Relaxed crystal structures

LaRh4Be4 (P42/n), relaxed in r2SCAN:
{"group": "P4_2/n", "origin": 2, "cell": {"a": 7.634, "c": 4.344}, "sites": [["La", "2a", 0.25, 0.25, 0.25], ["Rh", "8g", 0.1239, 0.6228, 0.1571], ["Be", "8g", 0.0549, 0.907, 0.1624]]}

LaRu4Be4 (P42/n), relaxed in r2SCAN:
{"group": "P4_2/n", "origin": 2, "cell": {"a": 7.623, "c": 4.344}, "sites": [["La", "2a", 0.25, 0.25, 0.25], ["Ru", "8g", 0.1306, 0.6244, 0.1516], ["Be", "8g", 0.0496, 0.908, 0.1611]]}

LaMo4B4 (P42/n), relaxed in r2SCAN:
{"group": "P4_2/n", "origin": 2, "cell": {"a": 7.573, "c": 4.342}, "sites": [["La", "2a", 0.25, 0.25, 0.25], ["Mo", "8g", 0.1165, 0.6241, 0.1123], ["B", "8g", 0.064, 0.9233, 0.1116]]}
